Relaxed surfaces of WTa7Si16 (P3121)

Miller indices refer to the conventional cell with roughly a = 9.5 Å, c = 13.1 Å. A slab's termination, or an adsorbate's site, needn't be the most stable one. Unless it was free, the lattice is the bulk crystal's, which may come from another functional.

A (11-21) slab with N added as an adsorbate (1 N, 96 Si, 42 Ta and 6 W atoms), relaxed in RPBE with the first 72 atoms held:
145
Lattice="16.3496 0 0 7.8471 14.3434 0 0 0 22.5543" pbc="T T F"
Si 7.526 0.449 6.248
Si 15.683 0.426 6.204
Si 11.363 7.631 6.241
Si 19.621 7.567 6.204
Si 17.992 10.003 6.346
Si 5.969 2.826 6.367
Si 14.068 2.829 6.357
Ta 4.619 5.161 6.447
Ta 12.73 5.169 6.443
Si 9.841 9.957 6.366
Ta 16.696 12.383 6.442
Si 4.296 0.826 6.543
Si 12.498 0.777 6.53
Si 8.326 7.913 6.515
Si 16.417 7.898 6.531
Ta 8.529 12.361 6.452
Si 2.797 3.252 6.572
Si 10.873 3.26 6.571
Si 6.686 10.524 6.608
Si 14.869 10.535 6.575
Ta 9.69 5.662 6.699
Ta 17.866 5.658 6.711
Ta 13.59 12.893 6.718
Ta 21.775 12.877 6.712
Si 1.78 0.301 6.928
Si 9.955 0.307 6.912
Si 7.177 4.959 6.938
Si 15.314 4.975 6.915
Si 5.715 7.421 6.917
Si 13.874 7.409 6.921
Si 11.077 12.14 6.935
Si 19.253 12.147 6.914
Ta 16.657 2.639 7.093
Ta 12.433 9.804 7.107
Ta 20.583 9.787 7.115
W 8.483 2.612 7.193
Ta 6.05 1.16 8.521
Ta 14.227 1.164 8.519
Si 4.657 3.519 8.468
Si 12.839 3.538 8.468
W 9.974 8.331 8.522
Ta 18.143 8.333 8.494
Si 8.586 10.69 8.468
Si 16.768 10.706 8.466
Si 11.348 5.967 8.571
Si 19.528 5.96 8.576
Si 15.284 13.141 8.572
Si 23.454 13.135 8.57
W 2.853 1.691 8.892
Ta 11.043 1.678 8.912
Si 9.569 4.131 8.881
Si 17.761 4.13 8.899
Si 8.24 6.426 8.891
Si 16.398 6.416 8.898
Ta 6.752 8.87 8.904
Ta 14.95 8.862 8.898
Si 13.501 11.307 8.899
Si 21.669 11.304 8.899
Si 12.139 13.594 8.895
Si 20.328 13.59 8.903
Si 7.121 3.446 9.212
Si 15.304 3.451 9.221
Si 11.038 10.601 9.214
Si 19.215 10.614 9.228
Si 8.542 0.994 9.319
Si 16.735 0.989 9.32
Ta 5.705 5.803 9.273
Ta 13.868 5.815 9.282
Si 12.443 8.158 9.326
Si 20.62 8.16 9.332
Ta 9.624 12.951 9.279
Ta 17.804 12.976 9.276
Si 9.992 6.711 10.746
Ta 11.377 4.333 10.832
Si 18.165 6.746 10.751
Ta 7.136 11.503 10.816
Ta 15.289 11.501 10.821
Si 13.912 13.882 10.75
Si 22.088 13.893 10.75
Si 4.548 1.976 10.867
Si 12.756 1.966 10.863
Ta 3.204 4.369 10.873
Si 8.481 9.138 10.876
Si 16.674 9.148 10.901
Si 2.8 0.126 11.145
Si 10.998 0.093 11.218
Si 1.496 2.414 11.235
Si 6.715 7.305 11.185
Si 14.891 7.3 11.16
Si 13.576 9.568 11.229
Ta 20.333 11.999 11.237
Si 9.684 2.374 11.271
Ta 8.253 4.83 11.27
Ta 16.413 4.859 11.282
Si 5.381 9.58 11.251
Ta 12.158 12.02 11.268
Si 12.434 6.629 11.448
Si 8.185 13.8 11.449
Ta 7.119 1.818 11.481
Ta 15.314 1.821 11.5
Si 4.26 6.668 11.463
Ta 11.034 8.966 11.517
W 19.214 9.003 11.496
Si 16.365 13.787 11.489
Si 13.905 4.147 11.599
Si 5.737 4.154 11.593
Si 9.655 11.313 11.609
Si 17.825 11.33 11.607
Ta 4.636 0.339 12.941
W 12.923 0.359 12.885
Ta 8.617 7.531 12.961
Ta 16.722 7.504 12.958
Si 11.451 2.575 13.19
Si 3.262 2.657 13.185
Si 9.973 5.093 13.216
Si 18.137 5.13 13.245
Si 7.192 9.825 13.173
Si 15.305 9.817 13.198
Si 13.906 12.279 13.223
Si 22.085 12.334 13.16
Ta 1.423 0.768 13.347
W 13.49 7.951 13.252
Ta 5.306 7.982 13.372
Ta 9.615 0.665 13.464
Si 6.797 5.758 13.49
Si 14.895 5.768 13.503
Si 12.25 10.214 13.55
Si 10.701 12.885 13.494
Si 8.297 3.022 13.584
Si 16.481 3.058 13.567
Ta 4.297 5.03 13.6
Ta 12.466 4.967 13.624
Si 20.279 10.324 13.601
Ta 8.218 12.184 13.624
Si 5.769 2.706 13.7
Si 13.942 2.683 13.704
Si 17.823 9.807 13.704
Si 9.697 9.888 13.727
Ta 16.434 12.193 13.666
Si 7.048 0.239 13.778
Si 15.258 0.198 13.817
Si 11.06 7.34 13.841
Si 19.155 7.434 13.802
Si 19.416 12.805 13.802
N 17.905 13.238 14.573

A (11-21) slab with N added as an adsorbate (1 N, 96 Si, 42 Ta and 6 W atoms), relaxed in RPBE with the first 72 atoms held:
145
Lattice="16.3496 0 0 7.8471 14.3434 0 0 0 22.5543" pbc="T T F"
Si 7.066 0.17 6.215
Si 15.217 0.178 6.246
Si 11.059 7.331 6.208
Si 19.169 7.399 6.24
Si 9.684 9.914 6.345
Si 5.728 2.721 6.359
Si 13.902 2.674 6.359
Ta 4.295 5.013 6.447
Ta 12.462 4.976 6.434
Si 17.843 9.859 6.361
Ta 8.195 12.182 6.443
Ta 16.412 12.169 6.443
Si 8.304 3.102 6.527
Si 16.479 3.1 6.531
Si 12.273 10.238 6.515
Si 20.365 10.249 6.529
Si 6.815 5.727 6.591
Si 14.917 5.773 6.571
Si 10.688 12.911 6.59
Si 18.956 12.931 6.584
Ta 1.397 0.796 6.719
Ta 9.583 0.779 6.702
Ta 5.335 7.957 6.702
W 13.496 7.976 6.808
Si 11.429 2.621 6.911
Si 3.247 2.662 6.933
Si 9.956 5.11 6.91
Si 18.132 5.12 6.899
Si 7.183 9.825 6.911
Si 15.329 9.815 6.91
Si 13.888 12.256 6.898
Si 22.032 12.307 6.919
Ta 4.654 0.349 7.126
Ta 8.62 7.543 7.114
Ta 16.751 7.522 7.103
W 12.862 0.352 7.187
Ta 7.119 1.798 8.521
Ta 15.313 1.807 8.536
Si 5.706 4.151 8.468
Si 13.88 4.151 8.461
Ta 11.043 8.972 8.518
W 19.216 8.973 8.517
Si 9.625 11.317 8.471
Si 17.811 11.317 8.465
Si 4.286 6.633 8.564
Si 12.466 6.631 8.561
Si 8.207 13.791 8.575
Si 16.385 13.786 8.572
Si 2.814 0.131 8.913
Si 11.008 0.131 8.877
Si 1.481 2.415 8.906
Si 9.643 2.406 8.899
Ta 8.198 4.859 8.912
Ta 16.368 4.859 8.896
Si 6.743 7.308 8.897
Si 14.917 7.308 8.887
Si 5.369 9.577 8.889
Si 13.562 9.574 8.891
Ta 12.115 12.026 8.897
Ta 20.292 12.029 8.899
Si 4.585 1.957 9.239
Si 12.785 1.95 9.208
Si 8.524 9.122 9.231
Si 16.713 9.125 9.211
Ta 11.389 4.33 9.274
Ta 3.212 4.35 9.259
Si 10.01 6.709 9.332
Si 18.187 6.723 9.32
Ta 7.136 11.5 9.273
Ta 15.318 11.486 9.265
Si 13.922 13.874 9.33
Si 22.103 13.879 9.315
Si 20.62 8.177 10.748
Si 8.54 1.02 10.755
Si 16.734 1.012 10.763
Ta 5.689 5.81 10.828
Ta 13.862 5.831 10.832
Si 12.442 8.179 10.755
Ta 9.615 12.97 10.841
Ta 17.809 12.991 10.822
Si 7.114 3.476 10.858
Si 15.298 3.499 10.894
Si 11.049 10.634 10.89
Si 19.228 10.656 10.885
W 2.848 1.632 11.245
Ta 11.047 1.618 11.223
Si 9.58 4.138 11.167
Si 17.773 4.131 11.175
Si 8.235 6.39 11.248
Si 13.529 11.346 11.153
Si 21.693 11.319 11.181
Si 12.133 13.589 11.243
Si 20.332 13.572 11.247
Si 16.399 6.383 11.258
Ta 6.755 8.808 11.289
Ta 14.935 8.825 11.27
Ta 6.039 1.168 11.51
Ta 14.221 1.176 11.52
Si 11.337 5.986 11.46
Si 19.522 5.985 11.459
W 9.968 8.329 11.515
Ta 18.136 8.341 11.528
Si 15.291 13.168 11.454
Si 23.454 13.166 11.462
Si 4.634 3.48 11.598
Si 12.823 3.507 11.607
Si 8.568 10.666 11.588
Si 16.754 10.691 11.597
W 8.473 2.604 12.867
Ta 16.656 2.637 12.985
Ta 20.596 9.784 12.964
Ta 12.481 9.858 12.953
Si 1.768 0.303 13.197
Si 9.938 0.305 13.198
Si 7.173 4.934 13.163
Si 15.304 4.963 13.215
Si 5.667 7.394 13.196
Si 13.908 7.418 13.205
Si 11.085 12.146 13.169
Si 19.261 12.135 13.178
Si 10.909 3.184 13.424
Ta 9.714 5.636 13.417
Ta 17.874 5.645 13.366
Ta 13.616 12.865 13.351
Ta 21.796 12.86 13.364
Si 4.336 0.791 13.546
Si 2.785 3.246 13.492
Si 8.29 7.93 13.525
Si 6.702 10.501 13.5
Si 14.909 10.526 13.518
Si 12.531 0.781 13.583
Ta 4.599 5.144 13.612
Si 16.459 7.908 13.568
Ta 8.524 12.353 13.601
Ta 16.699 12.381 13.623
Si 5.955 2.8 13.686
Si 14.05 2.817 13.732
Ta 12.674 5.211 13.677
Si 9.849 9.957 13.707
Si 17.994 9.981 13.714
Si 7.502 0.449 13.802
Si 15.647 0.436 13.856
Si 19.582 7.571 13.855
Si 11.388 7.82 13.862
N 11.19 6.322 14.706

A (11-21) slab (96 Si, 42 Ta and 6 W atoms), relaxed in RPBE with the first 72 atoms held:
144
Lattice="16.3496 0 0 7.8471 14.3434 0 0 0 22.5543" pbc="T T F"
Si 7.066 0.17 6.215
Si 15.217 0.178 6.246
Si 11.059 7.331 6.208
Si 19.169 7.399 6.24
Si 9.684 9.914 6.345
Si 5.728 2.721 6.359
Si 13.902 2.674 6.359
Ta 4.295 5.013 6.447
Ta 12.462 4.976 6.434
Si 17.843 9.859 6.361
Ta 8.195 12.182 6.443
Ta 16.412 12.169 6.443
Si 8.304 3.102 6.527
Si 16.479 3.1 6.531
Si 12.273 10.238 6.515
Si 20.365 10.249 6.529
Si 6.815 5.727 6.591
Si 14.917 5.773 6.571
Si 10.688 12.911 6.59
Si 18.956 12.931 6.584
Ta 1.397 0.796 6.719
Ta 9.583 0.779 6.702
Ta 5.335 7.957 6.702
W 13.496 7.976 6.808
Si 11.429 2.621 6.911
Si 3.247 2.662 6.933
Si 9.956 5.11 6.91
Si 18.132 5.12 6.899
Si 7.183 9.825 6.911
Si 15.329 9.815 6.91
Si 13.888 12.256 6.898
Si 22.032 12.307 6.919
Ta 4.654 0.349 7.126
Ta 8.62 7.543 7.114
Ta 16.751 7.522 7.103
W 12.862 0.352 7.187
Ta 7.119 1.798 8.521
Ta 15.313 1.807 8.536
Si 5.706 4.151 8.468
Si 13.88 4.151 8.461
Ta 11.043 8.972 8.518
W 19.216 8.973 8.517
Si 9.625 11.317 8.471
Si 17.811 11.317 8.465
Si 4.286 6.633 8.564
Si 12.466 6.631 8.561
Si 8.207 13.791 8.575
Si 16.385 13.786 8.572
Si 2.814 0.131 8.913
Si 11.008 0.131 8.877
Si 1.481 2.415 8.906
Si 9.643 2.406 8.899
Ta 8.198 4.859 8.912
Ta 16.368 4.859 8.896
Si 6.743 7.308 8.897
Si 14.917 7.308 8.887
Si 5.369 9.577 8.889
Si 13.562 9.574 8.891
Ta 12.115 12.026 8.897
Ta 20.292 12.029 8.899
Si 4.585 1.957 9.239
Si 12.785 1.95 9.208
Si 8.524 9.122 9.231
Si 16.713 9.125 9.211
Ta 11.389 4.33 9.274
Ta 3.212 4.35 9.259
Si 10.01 6.709 9.332
Si 18.187 6.723 9.32
Ta 7.136 11.5 9.273
Ta 15.318 11.486 9.265
Si 13.922 13.874 9.33
Si 22.103 13.879 9.315
Si 12.438 8.171 10.742
Si 20.62 8.175 10.747
Si 8.541 1.023 10.758
Si 16.733 1.014 10.763
Ta 5.699 5.813 10.831
Ta 13.862 5.827 10.827
Ta 9.614 12.97 10.844
Ta 17.807 12.992 10.826
Si 7.119 3.477 10.863
Si 15.302 3.494 10.886
Si 11.05 10.64 10.889
Si 19.225 10.659 10.882
W 2.847 1.632 11.245
Ta 11.045 1.626 11.243
Si 17.777 4.132 11.174
Si 9.584 4.151 11.165
Si 8.24 6.408 11.25
Si 13.52 11.332 11.17
Si 21.691 11.318 11.175
Si 12.135 13.584 11.245
Si 20.329 13.567 11.247
Si 16.401 6.388 11.259
Ta 6.746 8.814 11.279
Ta 14.921 8.816 11.294
Ta 6.039 1.168 11.512
Ta 14.215 1.173 11.515
Si 11.341 5.993 11.458
Si 19.531 5.983 11.459
W 9.967 8.34 11.477
Ta 18.145 8.341 11.53
Si 15.287 13.167 11.456
Si 23.453 13.169 11.46
Si 4.638 3.481 11.599
Si 12.822 3.516 11.592
Si 8.568 10.662 11.583
Si 16.749 10.684 11.602
W 8.486 2.614 12.871
Ta 16.662 2.637 12.982
Ta 12.449 9.8 12.957
Ta 20.596 9.783 12.958
Si 1.774 0.3 13.196
Si 9.941 0.292 13.198
Si 7.169 4.936 13.151
Si 15.311 4.958 13.19
Si 5.683 7.396 13.2
Si 13.846 7.386 13.201
Si 11.087 12.129 13.169
Si 19.258 12.132 13.184
Ta 9.696 5.65 13.367
Ta 17.881 5.646 13.363
Ta 13.614 12.872 13.356
Ta 21.797 12.859 13.366
Si 4.341 0.796 13.548
Si 2.79 3.249 13.497
Si 10.867 3.259 13.499
Si 8.354 7.918 13.548
Si 6.698 10.516 13.483
Si 14.879 10.529 13.513
Si 12.534 0.765 13.566
Ta 4.604 5.144 13.614
Ta 12.714 5.157 13.617
Si 16.459 7.901 13.552
Ta 8.53 12.358 13.597
Ta 16.694 12.376 13.622
Si 5.961 2.797 13.695
Si 14.063 2.806 13.71
Si 9.846 9.937 13.679
Si 17.995 9.978 13.714
Si 15.655 0.434 13.847
Si 7.503 0.455 13.804
Si 11.334 7.634 13.802
Si 19.59 7.573 13.856
